Relaxed structures from a DFT study of RuO4 adsorbed on bare amorphous InGaZnO4

They can include metastable forms and reference structures, such as a clean host or a free molecule. Learned potentials proposed many of the starting structures, and made any amorphous part.

A slab (Ga12H6In12O55RuZn12), relaxed in r2SCAN+rVV10 with the first 49 atoms held:
98
Lattice="10.829 0 0 0.3179 10.7511 0 0 0 28" pbc="T T F"
H 6.159 1.301 5.038
H 9.985 6.903 5
O 6.706 1.677 5.732
H 1.831 8.44 5.737
O 10.09 6.826 5.95
H 6.772 5.285 6.134
O 8.868 9.608 6.05
O 2.513 8.651 6.381
H 3.297 10.146 6.561
Zn 3.717 7.121 6.902
Zn 6.086 3.032 7.03
O 6.423 4.947 6.963
O 2.601 5.678 7.016
In 7.698 0.346 7.124
Zn 0.766 6.134 7.088
Ga 9.493 8.29 7.071
O 3.888 10.652 7.162
O 5.386 7.717 7.442
O 4.489 2.702 8.114
O 0.259 7.92 8.051
O 1.716 3.176 8.243
Zn 1.709 9.127 8.236
Ga 4.83 9.322 8.173
O 7.258 2.042 8.269
In 2.622 1.39 8.402
H 9.552 5.044 8.396
O 10.501 5.272 8.447
O 8.415 7.617 8.45
O 6.345 10.305 8.376
In 3.377 4.463 8.578
In 6.727 6.307 8.645
O 9.246 10.389 8.787
O 0.994 0.127 8.881
O 3.435 8.629 9.243
In 5.629 1.426 9.6
O 8.09 4.944 9.619
O 4.987 5.459 9.582
Ga 10.218 0.599 9.681
O 9.913 2.411 9.734
Zn 8.079 2.971 9.749
In 10.23 7.105 9.838
In 7.68 9.351 9.783
In 0.573 3.853 9.89
O 3.678 0.929 10.12
O 2.184 5.177 10.183
Zn 4.381 7.154 10.381
O 6.287 7.765 10.385
O 6.467 2.804 10.964
Zn 2.419 8.977 10.968
O 6.59 0.08 10.998
O 0.624 8.368 11.046
O 8.849 8.279 11.138
O 10.416 5.494 11.199
O 1.518 2.451 11.28
Zn 5.721 4.572 11.285
O 9.989 0.244 11.524
Ga 8.69 4.956 11.454
Ga 2.936 1.274 11.844
O 3.273 7.316 11.94
Ga 7.161 7.534 12.102
Ga 10.2 9.205 12.123
In 2.456 5.39 12.208
O 7.166 5.689 12.16
O 8.981 3.344 12.336
O 2.989 10.21 12.28
In 10.675 2.03 12.489
In 6.468 1.238 12.641
O 4.322 4.569 12.628
O 4.415 1.706 12.9
O 5.864 8.42 13.239
Zn 3.965 8.557 13.313
O 8.463 7.944 13.497
O 1.588 1.505 13.665
O 1.312 4.655 13.791
Ga 4.752 3.29 13.888
O 10.769 9.604 13.885
O 6.603 2.905 13.988
Zn 1.921 10.413 13.968
Ga 8.353 3.368 14.164
O 7.583 10.703 14.166
O 9.639 1.971 14.389
O 8.938 5.109 14.524
Ga 7.115 8.968 14.488
Zn 9.116 0.085 14.624
O 2.622 8.796 14.7
Ga 10.768 5.098 14.916
Zn 0.954 8.091 14.877
Ga 8.7 6.917 15.032
In 1.963 2.904 15.145
O 3.861 3.367 15.431
O 10.561 6.857 15.449
O 7.525 7.943 15.944
O 0.289 3.762 16.131
O 0.799 1.435 16.355
O 8.685 3.147 16.373
O 9.236 0.547 16.599
Ru 10.024 2.096 16.772
O 10.163 2.35 18.419

A slab (Ga12H6In12O55RuZn12), relaxed in r2SCAN+rVV10 with the first 49 atoms held:
98
Lattice="10.829 0 0 0.3179 10.7511 0 0 0 28" pbc="T T F"
H 6.159 1.301 5.038
H 9.985 6.903 5
O 6.706 1.677 5.732
H 1.831 8.44 5.737
O 10.09 6.826 5.95
H 6.772 5.285 6.134
O 8.868 9.608 6.05
O 2.513 8.651 6.381
H 3.297 10.146 6.561
Zn 3.717 7.121 6.902
Zn 6.086 3.032 7.03
O 6.423 4.947 6.963
O 2.601 5.678 7.016
In 7.698 0.346 7.124
Zn 0.766 6.134 7.088
Ga 9.493 8.29 7.071
O 3.888 10.652 7.162
O 5.386 7.717 7.442
O 4.489 2.702 8.114
O 0.259 7.92 8.051
O 1.716 3.176 8.243
Zn 1.709 9.127 8.236
Ga 4.83 9.322 8.173
O 7.258 2.042 8.269
In 2.622 1.39 8.402
H 9.552 5.044 8.396
O 10.501 5.272 8.447
O 8.415 7.617 8.45
O 6.345 10.305 8.376
In 3.377 4.463 8.578
In 6.727 6.307 8.645
O 9.246 10.389 8.787
O 0.994 0.127 8.881
O 3.435 8.629 9.243
In 5.629 1.426 9.6
O 8.09 4.944 9.619
O 4.987 5.459 9.582
Ga 10.218 0.599 9.681
O 9.913 2.411 9.734
Zn 8.079 2.971 9.749
In 10.23 7.105 9.838
In 7.68 9.351 9.783
In 0.573 3.853 9.89
O 3.678 0.929 10.12
O 2.184 5.177 10.183
Zn 4.381 7.154 10.381
O 6.287 7.765 10.385
O 6.467 2.804 10.964
Zn 2.419 8.977 10.968
O 6.542 0.052 11.005
O 0.615 8.42 10.971
Zn 5.709 4.558 11.239
O 10.422 5.532 11.19
O 8.835 8.307 11.188
O 1.52 2.435 11.369
Ga 8.689 5.006 11.421
O 10.009 0.316 11.545
Ga 2.928 1.257 11.797
O 3.222 7.301 11.92
O 7.137 5.658 12.15
Ga 7.097 7.511 12.123
Ga 10.227 9.27 12.054
In 2.355 5.377 12.248
O 8.998 3.413 12.289
O 2.877 10.251 12.29
O 4.242 4.513 12.501
In 10.701 2.137 12.632
In 6.364 1.107 12.694
O 4.332 1.667 12.95
O 5.768 8.381 13.252
Zn 3.87 8.462 13.377
O 1.024 4.454 13.615
O 8.318 7.789 13.557
Ga 4.759 3.314 13.782
O 6.548 2.81 13.939
O 10.68 9.571 13.856
O 1.413 1.505 14
Ga 8.268 3.357 14.018
Zn 1.841 10.415 13.974
O 7.464 10.582 14.246
Zn 9.018 0.111 14.39
O 9.414 1.938 14.369
Ga 7.016 8.829 14.559
O 2.504 8.796 14.688
O 8.853 4.893 14.848
O 2.992 6.064 14.777
Zn 0.866 8.009 14.819
Ga 10.751 4.984 15.09
O 5.779 5.411 15.072
Ga 8.586 6.745 15.069
In 1.974 3.081 15.171
O 3.91 3.58 15.348
O 10.463 6.794 15.368
Ru 4.353 5.955 15.833
O 7.451 7.811 16.016
O 4.697 7.588 16.104
O 0.608 3.936 16.354
O 4.026 5.312 17.346

A slab (Ga12H6In12O55RuZn12), relaxed in r2SCAN+rVV10 with the first 49 atoms held:
98
Lattice="10.829 0 0 0.3179 10.7511 0 0 0 28" pbc="T T F"
H 6.159 1.301 5.038
H 9.985 6.903 5
O 6.706 1.677 5.732
H 1.831 8.44 5.737
O 10.09 6.826 5.95
H 6.772 5.285 6.134
O 8.868 9.608 6.05
O 2.513 8.651 6.381
H 3.297 10.146 6.561
Zn 3.717 7.121 6.902
Zn 6.086 3.032 7.03
O 6.423 4.947 6.963
O 2.601 5.678 7.016
In 7.698 0.346 7.124
Zn 0.766 6.134 7.088
Ga 9.493 8.29 7.071
O 3.888 10.652 7.162
O 5.386 7.717 7.442
O 4.489 2.702 8.114
O 0.259 7.92 8.051
O 1.716 3.176 8.243
Zn 1.709 9.127 8.236
Ga 4.83 9.322 8.173
O 7.258 2.042 8.269
In 2.622 1.39 8.402
H 9.552 5.044 8.396
O 10.501 5.272 8.447
O 8.415 7.617 8.45
O 6.345 10.305 8.376
In 3.377 4.463 8.578
In 6.727 6.307 8.645
O 9.246 10.389 8.787
O 0.994 0.127 8.881
O 3.435 8.629 9.243
In 5.629 1.426 9.6
O 8.09 4.944 9.619
O 4.987 5.459 9.582
Ga 10.218 0.599 9.681
O 9.913 2.411 9.734
Zn 8.079 2.971 9.749
In 10.23 7.105 9.838
In 7.68 9.351 9.783
In 0.573 3.853 9.89
O 3.678 0.929 10.12
O 2.184 5.177 10.183
Zn 4.381 7.154 10.381
O 6.287 7.765 10.385
O 6.467 2.804 10.964
Zn 2.419 8.977 10.968
O 6.561 0.067 11.004
O 0.612 8.423 10.968
O 10.429 5.524 11.192
O 8.834 8.293 11.178
Zn 5.693 4.552 11.289
O 1.507 2.462 11.407
Ga 8.693 5.001 11.421
O 9.982 0.297 11.524
Ga 2.928 1.266 11.796
O 3.232 7.308 11.922
Ga 7.115 7.515 12.12
Ga 10.214 9.257 12.063
In 2.373 5.381 12.228
O 7.148 5.661 12.161
O 9.017 3.414 12.303
O 2.874 10.259 12.29
In 10.653 2.042 12.617
O 4.262 4.562 12.604
In 6.405 1.168 12.68
O 4.356 1.679 12.901
O 5.787 8.395 13.243
Zn 3.894 8.481 13.357
O 8.352 7.815 13.551
O 1.204 4.662 13.792
O 10.698 9.591 13.831
O 6.543 2.889 13.937
Ga 4.699 3.283 13.856
O 1.367 1.508 13.994
Ga 8.281 3.387 14.035
Zn 1.892 10.417 14.009
O 7.494 10.624 14.217
O 9.405 1.955 14.391
Ga 7.043 8.879 14.528
Zn 9.041 0.093 14.583
O 2.522 8.748 14.678
O 8.876 4.943 14.842
Zn 0.814 8.087 14.818
Ga 10.768 5.063 15.126
Ga 8.595 6.807 15.097
In 1.963 3.029 15.266
O 3.909 3.326 15.444
O 10.452 6.859 15.459
O 7.409 7.851 15.991
O 0.593 3.995 16.402
O 10.029 10.512 16.511
O 1.23 1.228 16.879
O 9.666 2.417 17.33
Ru 10.483 0.967 17.476
O 10.554 0.495 19.082
